Relaxed structures from a DFT study of H2O adsorbed on Si-terminated CoSi2(111) precovered with 16.1 Si per nm²

They can include metastable forms and reference structures, such as a clean host or a free molecule. Learned potentials proposed many of the starting structures, and made any amorphous part.

A slab (Co36H2OSi90), relaxed in rev-vdW-DF2 with the first 54 atoms held:
129
Lattice="11.3475 0 0 -5.6737 9.8272 0 0 0 30" pbc="T T F"
Si 0 2.184 6
Si 3.783 2.184 6
Si 7.565 2.184 6
Si -1.891 5.46 6
Si 1.891 5.46 6
Si 5.674 5.46 6
Si -3.782 8.735 6
Si 0 8.735 6
Si 3.783 8.735 6
Co 1.891 1.092 6.772
Co 5.674 1.092 6.772
Co 9.456 1.092 6.772
Co 0 4.368 6.772
Co 3.783 4.368 6.772
Co 7.565 4.368 6.772
Co -1.891 7.643 6.772
Co 1.891 7.643 6.772
Co 5.674 7.643 6.772
Si 0 0 7.544
Si 3.783 0 7.544
Si 7.565 0 7.544
Si -1.891 3.276 7.544
Si 1.891 3.276 7.544
Si 5.674 3.276 7.544
Si -3.783 6.552 7.544
Si 0 6.552 7.544
Si 3.783 6.552 7.544
Si 1.891 1.092 9.088
Si 5.674 1.092 9.088
Si 9.456 1.092 9.088
Si 0 4.368 9.088
Si 3.783 4.368 9.088
Si 7.565 4.368 9.088
Si -1.891 7.643 9.088
Si 1.891 7.643 9.088
Si 5.674 7.643 9.088
Co 0 0 9.861
Co 3.783 0 9.861
Co 7.565 0 9.861
Co -1.891 3.276 9.861
Co 1.891 3.276 9.861
Co 5.674 3.276 9.861
Co -3.783 6.552 9.861
Co 0 6.552 9.861
Co 3.783 6.552 9.861
Si 0 2.184 10.633
Si 3.783 2.184 10.633
Si 7.565 2.184 10.633
Si -1.891 5.46 10.633
Si 1.891 5.46 10.633
Si 5.674 5.46 10.633
Si -3.782 8.735 10.633
Si 0 8.735 10.633
Si 3.783 8.735 10.633
Si -1.862 3.262 12.185
Si 1.92 3.259 12.18
Si 5.703 3.254 12.184
Si -3.751 6.537 12.176
Si 0.03 6.537 12.185
Si 3.809 6.534 12.182
Si -5.642 9.808 12.183
Si -1.861 9.808 12.185
Si 1.911 9.804 12.184
Co 0.026 2.169 12.946
Co 3.809 2.167 12.946
Co 7.589 2.161 12.944
Co 1.917 5.445 12.947
Co 5.698 5.442 12.938
Co 3.802 8.722 12.942
Co -1.863 5.451 12.954
Co -3.751 8.72 12.953
Co 0.017 8.718 12.967
Si 1.914 1.085 13.709
Si 5.692 1.079 13.723
Si 9.479 1.081 13.709
Si 7.586 4.349 13.691
Si 0.025 4.354 13.708
Si 3.798 4.352 13.706
Si -1.87 7.633 13.737
Si 1.908 7.63 13.718
Si 5.688 7.635 13.689
Si 0.026 2.175 15.244
Si 3.802 2.171 15.245
Si 7.587 2.156 15.239
Si -1.846 5.441 15.243
Si 1.912 5.448 15.245
Si 5.672 5.432 15.22
Si -3.755 8.749 15.242
Si 3.789 8.731 15.237
Si 0.016 8.725 15.27
Co 7.583 4.335 16.033
Co 5.675 7.64 16.031
Co 1.914 1.086 16.061
Co 5.69 1.087 16.077
Co 9.479 1.081 16.058
Co 0.026 4.357 16.058
Co 3.803 4.356 16.059
Co -1.872 7.634 16.133
Co 1.909 7.632 16.067
Si 7.561 6.528 16.524
Si 3.799 0.007 16.805
Si -1.863 3.264 16.764
Si 1.912 3.268 16.78
Si 5.688 3.271 16.765
Si 0.03 6.534 16.802
Si 3.796 6.538 16.762
Si -5.652 9.826 16.763
Si 1.911 9.821 16.788
Si 7.606 4.307 18.341
Si 5.659 7.672 18.344
Si 1.923 1.095 18.381
Si 5.718 1.106 18.405
Si 9.492 1.089 18.382
Si 0.039 4.359 18.378
Si 3.815 4.364 18.377
Si 1.936 7.645 18.391
Si -1.776 7.688 18.485
Si -3.752 6.547 19.108
Si 0.034 0.011 19.426
Si 7.609 0.001 19.432
Si -1.843 3.264 19.424
Si 1.929 3.274 19.431
Si 5.707 3.29 19.445
Si 3.815 6.542 19.431
Si 3.827 0.058 19.459
Si 0.093 6.526 19.455
H 6.837 5.271 21.117
O 7.129 6.22 21.077
H 6.32 6.745 21.285

A slab (Co36H2OSi90), relaxed in rev-vdW-DF2 with the first 54 atoms held:
129
Lattice="11.3475 0 0 -5.6737 9.8272 0 0 0 30" pbc="T T F"
Si 0 2.184 6
Si 3.783 2.184 6
Si 7.565 2.184 6
Si -1.891 5.46 6
Si 1.891 5.46 6
Si 5.674 5.46 6
Si -3.782 8.735 6
Si 0 8.735 6
Si 3.783 8.735 6
Co 1.891 1.092 6.772
Co 5.674 1.092 6.772
Co 9.456 1.092 6.772
Co 0 4.368 6.772
Co 3.783 4.368 6.772
Co 7.565 4.368 6.772
Co -1.891 7.643 6.772
Co 1.891 7.643 6.772
Co 5.674 7.643 6.772
Si 0 0 7.544
Si 3.783 0 7.544
Si 7.565 0 7.544
Si -1.891 3.276 7.544
Si 1.891 3.276 7.544
Si 5.674 3.276 7.544
Si -3.783 6.552 7.544
Si 0 6.552 7.544
Si 3.783 6.552 7.544
Si 1.891 1.092 9.088
Si 5.674 1.092 9.088
Si 9.456 1.092 9.088
Si 0 4.368 9.088
Si 3.783 4.368 9.088
Si 7.565 4.368 9.088
Si -1.891 7.643 9.088
Si 1.891 7.643 9.088
Si 5.674 7.643 9.088
Co 0 0 9.861
Co 3.783 0 9.861
Co 7.565 0 9.861
Co -1.891 3.276 9.861
Co 1.891 3.276 9.861
Co 5.674 3.276 9.861
Co -3.783 6.552 9.861
Co 0 6.552 9.861
Co 3.783 6.552 9.861
Si 0 2.184 10.633
Si 3.783 2.184 10.633
Si 7.565 2.184 10.633
Si -1.891 5.46 10.633
Si 1.891 5.46 10.633
Si 5.674 5.46 10.633
Si -3.782 8.735 10.633
Si 0 8.735 10.633
Si 3.783 8.735 10.633
Si -1.854 3.254 12.185
Si 1.92 3.257 12.183
Si 5.702 3.257 12.184
Si -3.752 6.537 12.184
Si 0.03 6.532 12.184
Si 3.811 6.535 12.181
Si -5.643 9.812 12.183
Si -1.864 9.812 12.175
Si 1.923 9.811 12.185
Co 7.597 2.171 12.943
Co -1.864 5.439 12.943
Co 1.917 5.444 12.948
Co 5.699 5.445 12.945
Co 0.028 8.719 12.94
Co 3.809 8.722 12.948
Co 0.03 2.166 12.962
Co 3.803 2.169 12.953
Co -3.759 8.725 12.953
Si 1.909 1.082 13.729
Si 5.699 1.083 13.694
Si 9.478 1.078 13.718
Si 0.023 4.355 13.717
Si 3.802 4.36 13.709
Si 7.584 4.357 13.71
Si -1.871 7.626 13.694
Si 1.917 7.628 13.707
Si 5.69 7.63 13.709
Si 3.8 2.197 15.242
Si 7.597 2.182 15.239
Si -1.872 5.433 15.239
Si 1.912 5.447 15.246
Si 5.69 5.45 15.243
Si -3.784 8.714 15.242
Si 0.04 8.713 15.225
Si 3.804 8.723 15.246
Si 0.021 2.171 15.266
Co 5.71 1.092 16.038
Co -1.872 7.612 16.039
Co 1.907 1.083 16.113
Co 9.471 1.078 16.07
Co 0.02 4.36 16.066
Co 3.8 4.363 16.06
Co 7.58 4.36 16.059
Co 1.909 7.633 16.06
Co 5.687 7.631 16.06
Si -1.858 9.808 16.534
Si -1.879 3.268 16.785
Si 1.91 3.28 16.795
Si 5.688 3.277 16.768
Si -3.775 6.54 16.768
Si 0.021 6.542 16.765
Si 3.796 6.544 16.782
Si 1.908 9.814 16.765
Si 5.679 9.809 16.797
Si 5.741 1.122 18.35
Si 9.458 1.089 18.396
Si 0.005 4.366 18.392
Si 3.799 4.367 18.38
Si 7.576 4.363 18.384
Si -1.881 7.571 18.352
Si 1.905 7.636 18.378
Si 5.684 7.631 18.38
Si 1.843 1.121 18.466
Si -1.857 9.809 19.111
Si -1.885 3.274 19.43
Si 1.898 3.318 19.445
Si 5.69 3.286 19.429
Si 0.023 6.54 19.437
Si 3.794 6.545 19.43
Si 7.566 6.535 19.431
Si 1.908 9.812 19.44
Si 5.642 9.802 19.446
O -1.355 9.536 21.095
H 5.25 0.036 21.178
H -1.292 8.56 21.235

A slab (Co36H2OSi90), relaxed in rev-vdW-DF2 with the first 54 atoms held:
129
Lattice="11.3475 0 0 -5.6737 9.8272 0 0 0 30" pbc="T T F"
Si 0 2.184 6
Si 3.783 2.184 6
Si 7.565 2.184 6
Si -1.891 5.46 6
Si 1.891 5.46 6
Si 5.674 5.46 6
Si -3.782 8.735 6
Si 0 8.735 6
Si 3.783 8.735 6
Co 1.891 1.092 6.772
Co 5.674 1.092 6.772
Co 9.456 1.092 6.772
Co 0 4.368 6.772
Co 3.783 4.368 6.772
Co 7.565 4.368 6.772
Co -1.891 7.643 6.772
Co 1.891 7.643 6.772
Co 5.674 7.643 6.772
Si 0 0 7.544
Si 3.783 0 7.544
Si 7.565 0 7.544
Si -1.891 3.276 7.544
Si 1.891 3.276 7.544
Si 5.674 3.276 7.544
Si -3.783 6.552 7.544
Si 0 6.552 7.544
Si 3.783 6.552 7.544
Si 1.891 1.092 9.088
Si 5.674 1.092 9.088
Si 9.456 1.092 9.088
Si 0 4.368 9.088
Si 3.783 4.368 9.088
Si 7.565 4.368 9.088
Si -1.891 7.643 9.088
Si 1.891 7.643 9.088
Si 5.674 7.643 9.088
Co 0 0 9.861
Co 3.783 0 9.861
Co 7.565 0 9.861
Co -1.891 3.276 9.861
Co 1.891 3.276 9.861
Co 5.674 3.276 9.861
Co -3.783 6.552 9.861
Co 0 6.552 9.861
Co 3.783 6.552 9.861
Si 0 2.184 10.633
Si 3.783 2.184 10.633
Si 7.565 2.184 10.633
Si -1.891 5.46 10.633
Si 1.891 5.46 10.633
Si 5.674 5.46 10.633
Si -3.782 8.735 10.633
Si 0 8.735 10.633
Si 3.783 8.735 10.633
Si -1.856 3.256 12.185
Si 1.926 3.256 12.184
Si 5.708 3.255 12.184
Si -3.747 6.531 12.185
Si 0.034 6.531 12.181
Si 3.817 6.531 12.184
Si -5.637 9.808 12.184
Si -1.856 9.807 12.184
Si 1.926 9.807 12.184
Co 0.029 2.167 12.947
Co 3.812 2.167 12.947
Co 7.594 2.167 12.947
Co -1.862 5.442 12.95
Co 1.92 5.442 12.949
Co 5.703 5.442 12.947
Co -3.752 8.718 12.947
Co 0.028 8.719 12.949
Co 3.813 8.72 12.945
Si 1.914 1.079 13.709
Si 5.696 1.079 13.71
Si 9.479 1.079 13.709
Si 0.022 4.355 13.711
Si 3.804 4.354 13.71
Si 7.587 4.355 13.711
Si -1.868 7.63 13.711
Si 1.915 7.631 13.704
Si 5.697 7.63 13.709
Si 0.03 2.168 15.249
Si 3.811 2.167 15.25
Si 7.593 2.167 15.249
Si 5.702 5.442 15.249
Si -3.752 8.719 15.249
Si 3.815 8.721 15.246
Si -1.861 5.443 15.252
Si 1.919 5.444 15.252
Si 0.029 8.718 15.252
Co 1.918 1.076 16.049
Co 9.484 1.079 16.049
Co 1.927 7.633 16.04
Co 5.703 7.628 16.049
Co 5.7 1.077 16.052
Co 0.027 4.351 16.054
Co 3.81 4.351 16.052
Co 7.591 4.352 16.052
Co -1.865 7.628 16.054
Si -1.868 3.262 16.773
Si 1.915 3.261 16.78
Si 5.696 3.261 16.78
Si -3.759 6.537 16.773
Si 0.03 6.541 16.774
Si 3.807 6.538 16.775
Si -5.65 9.814 16.776
Si -1.868 9.814 16.78
Si 1.915 9.814 16.775
Si 1.914 1.071 18.374
Si 5.697 1.071 18.377
Si 9.478 1.064 18.372
Si 0.02 4.346 18.381
Si 3.805 4.347 18.377
Si 7.587 4.346 18.375
Si -1.871 7.621 18.381
Si 1.911 7.621 18.366
Si 5.69 7.625 18.371
Si 9.473 3.242 19.408
Si 1.913 3.253 19.413
Si 5.694 3.254 19.414
Si 0.017 6.528 19.4
Si 3.798 6.532 19.409
Si 7.573 6.533 19.406
Si -5.652 9.806 19.413
Si -1.872 9.807 19.412
Si 1.911 9.801 19.409
H -1.545 4.755 21.841
H -2.302 6.092 21.852
O -1.414 5.71 21.991

A slab (Co36H2OSi90), relaxed in rev-vdW-DF2 with the first 54 atoms held:
129
Lattice="11.3475 0 0 -5.6737 9.8272 0 0 0 30" pbc="T T F"
Si 0 2.184 6
Si 3.783 2.184 6
Si 7.565 2.184 6
Si -1.891 5.46 6
Si 1.891 5.46 6
Si 5.674 5.46 6
Si -3.782 8.735 6
Si 0 8.735 6
Si 3.783 8.735 6
Co 1.891 1.092 6.772
Co 5.674 1.092 6.772
Co 9.456 1.092 6.772
Co 0 4.368 6.772
Co 3.783 4.368 6.772
Co 7.565 4.368 6.772
Co -1.891 7.643 6.772
Co 1.891 7.643 6.772
Co 5.674 7.643 6.772
Si 0 0 7.544
Si 3.783 0 7.544
Si 7.565 0 7.544
Si -1.891 3.276 7.544
Si 1.891 3.276 7.544
Si 5.674 3.276 7.544
Si -3.783 6.552 7.544
Si 0 6.552 7.544
Si 3.783 6.552 7.544
Si 1.891 1.092 9.088
Si 5.674 1.092 9.088
Si 9.456 1.092 9.088
Si 0 4.368 9.088
Si 3.783 4.368 9.088
Si 7.565 4.368 9.088
Si -1.891 7.643 9.088
Si 1.891 7.643 9.088
Si 5.674 7.643 9.088
Co 0 0 9.861
Co 3.783 0 9.861
Co 7.565 0 9.861
Co -1.891 3.276 9.861
Co 1.891 3.276 9.861
Co 5.674 3.276 9.861
Co -3.783 6.552 9.861
Co 0 6.552 9.861
Co 3.783 6.552 9.861
Si 0 2.184 10.633
Si 3.783 2.184 10.633
Si 7.565 2.184 10.633
Si -1.891 5.46 10.633
Si 1.891 5.46 10.633
Si 5.674 5.46 10.633
Si -3.782 8.735 10.633
Si 0 8.735 10.633
Si 3.783 8.735 10.633
Si -1.863 3.257 12.184
Si 1.928 3.254 12.185
Si 5.703 3.257 12.183
Si -3.754 6.535 12.181
Si 0.03 6.537 12.184
Si 3.813 6.532 12.185
Si -5.642 9.81 12.184
Si -1.861 9.812 12.183
Si 1.918 9.811 12.175
Co 0.031 2.171 12.943
Co -1.866 5.445 12.945
Co 1.918 5.438 12.944
Co 5.699 5.443 12.948
Co -3.756 8.721 12.947
Co 3.81 8.719 12.941
Co 3.814 2.167 12.962
Co 7.586 2.168 12.953
Co 0.023 8.725 12.953
Si 1.914 1.078 13.716
Si 5.691 1.082 13.729
Si 9.481 1.083 13.694
Si 0.019 4.356 13.71
Si 3.806 4.356 13.719
Si 7.585 4.36 13.709
Si -1.875 7.63 13.708
Si 1.911 7.626 13.694
Si 5.699 7.628 13.706
Si 0.032 2.18 15.239
Si 7.583 2.196 15.242
Si -1.875 5.45 15.243
Si 1.909 5.433 15.24
Si 5.695 5.447 15.246
Si -3.762 8.723 15.246
Si -0.003 8.714 15.243
Si 3.822 8.712 15.226
Si 3.804 2.174 15.265
Co 9.494 1.091 16.04
Co 1.909 7.611 16.039
Co 1.909 1.079 16.064
Co 5.689 1.084 16.112
Co 0.014 4.357 16.058
Co 3.802 4.363 16.071
Co 7.583 4.362 16.06
Co -1.879 7.63 16.059
Co 5.691 7.632 16.059
Si 1.924 9.808 16.534
Si -1.878 3.274 16.768
Si 1.904 3.268 16.785
Si 5.692 3.281 16.797
Si -3.769 6.543 16.781
Si 0.005 6.538 16.768
Si 3.802 6.545 16.765
Si -5.653 9.814 16.765
Si -1.886 9.809 16.795
Si 1.896 1.088 18.389
Si 9.523 1.117 18.354
Si 0.008 4.359 18.384
Si 3.786 4.369 18.398
Si 7.581 4.364 18.38
Si -1.883 7.629 18.38
Si 1.897 7.569 18.351
Si 5.688 7.635 18.378
Si 5.623 1.119 18.465
Si 1.921 9.806 19.108
Si -1.878 3.281 19.432
Si 1.896 3.27 19.429
Si 5.679 3.316 19.446
Si -3.772 6.543 19.43
Si -0.002 6.53 19.428
Si 3.804 6.547 19.443
Si -5.651 9.812 19.434
Si -1.925 9.8 19.445
H 2.658 8.546 21.149
O 2.383 9.497 21.096
H 8.875 0.183 21.293

A slab (Co36H2OSi90), relaxed in rev-vdW-DF2 with the first 54 atoms held:
129
Lattice="11.3475 0 0 -5.6737 9.8272 0 0 0 30" pbc="T T F"
Si 0 2.184 6
Si 3.783 2.184 6
Si 7.565 2.184 6
Si -1.891 5.46 6
Si 1.891 5.46 6
Si 5.674 5.46 6
Si -3.782 8.735 6
Si 0 8.735 6
Si 3.783 8.735 6
Co 1.891 1.092 6.772
Co 5.674 1.092 6.772
Co 9.456 1.092 6.772
Co 0 4.368 6.772
Co 3.783 4.368 6.772
Co 7.565 4.368 6.772
Co -1.891 7.643 6.772
Co 1.891 7.643 6.772
Co 5.674 7.643 6.772
Si 0 0 7.544
Si 3.783 0 7.544
Si 7.565 0 7.544
Si -1.891 3.276 7.544
Si 1.891 3.276 7.544
Si 5.674 3.276 7.544
Si -3.783 6.552 7.544
Si 0 6.552 7.544
Si 3.783 6.552 7.544
Si 1.891 1.092 9.088
Si 5.674 1.092 9.088
Si 9.456 1.092 9.088
Si 0 4.368 9.088
Si 3.783 4.368 9.088
Si 7.565 4.368 9.088
Si -1.891 7.643 9.088
Si 1.891 7.643 9.088
Si 5.674 7.643 9.088
Co 0 0 9.861
Co 3.783 0 9.861
Co 7.565 0 9.861
Co -1.891 3.276 9.861
Co 1.891 3.276 9.861
Co 5.674 3.276 9.861
Co -3.783 6.552 9.861
Co 0 6.552 9.861
Co 3.783 6.552 9.861
Si 0 2.184 10.633
Si 3.783 2.184 10.633
Si 7.565 2.184 10.633
Si -1.891 5.46 10.633
Si 1.891 5.46 10.633
Si 5.674 5.46 10.633
Si -3.782 8.735 10.633
Si 0 8.735 10.633
Si 3.783 8.735 10.633
Si -1.856 3.256 12.184
Si 1.926 3.256 12.185
Si 5.709 3.255 12.184
Si -3.747 6.531 12.184
Si 0.035 6.531 12.183
Si 3.817 6.531 12.182
Si -5.64 9.807 12.184
Si -1.854 9.807 12.184
Si 1.926 9.807 12.184
Co 0.029 2.167 12.947
Co 3.812 2.167 12.947
Co 7.594 2.167 12.947
Co -1.862 5.442 12.948
Co 1.92 5.443 12.95
Co 5.703 5.442 12.947
Co -3.752 8.72 12.944
Co 0.031 8.718 12.949
Co 3.81 8.718 12.948
Si 1.914 1.079 13.709
Si 5.697 1.079 13.71
Si 9.478 1.079 13.71
Si 0.022 4.355 13.711
Si 3.805 4.355 13.711
Si 7.587 4.354 13.711
Si -1.869 7.63 13.707
Si 1.914 7.63 13.713
Si 5.697 7.63 13.704
Si 0.028 2.167 15.248
Si 3.813 2.167 15.248
Si 7.594 2.166 15.25
Si 5.703 5.443 15.25
Si -3.752 8.721 15.245
Si -1.862 5.442 15.251
Si 1.92 5.444 15.253
Si 0.031 8.717 15.252
Si 3.811 8.717 15.251
Co 1.919 1.079 16.05
Co -1.866 7.63 16.045
Co 5.706 7.631 16.04
Co 5.701 1.076 16.051
Co 9.483 1.076 16.05
Co 0.026 4.35 16.052
Co 3.81 4.351 16.052
Co 7.592 4.351 16.052
Co 1.919 7.627 16.058
Si -1.868 3.261 16.779
Si 1.915 3.263 16.77
Si 5.697 3.261 16.779
Si -3.759 6.537 16.773
Si 0.021 6.537 16.78
Si 3.812 6.539 16.776
Si -5.65 9.813 16.774
Si -1.867 9.813 16.776
Si 1.915 9.814 16.781
Si 1.918 1.061 18.372
Si 5.701 1.071 18.375
Si 9.484 1.071 18.375
Si 0.028 4.346 18.377
Si 3.808 4.346 18.377
Si 7.592 4.346 18.377
Si -1.866 7.622 18.369
Si 1.918 7.621 18.386
Si 5.701 7.62 18.364
Si 1.917 3.239 19.404
Si -1.865 3.253 19.413
Si 5.7 3.253 19.414
Si -3.759 6.532 19.408
Si 0.021 6.531 19.407
Si 3.809 6.53 19.404
Si -5.649 9.8 19.41
Si -1.864 9.802 19.412
Si 1.917 9.809 19.414
H 1.969 4.698 21.716
O 2.015 5.629 22.011
H 2.746 5.647 22.652
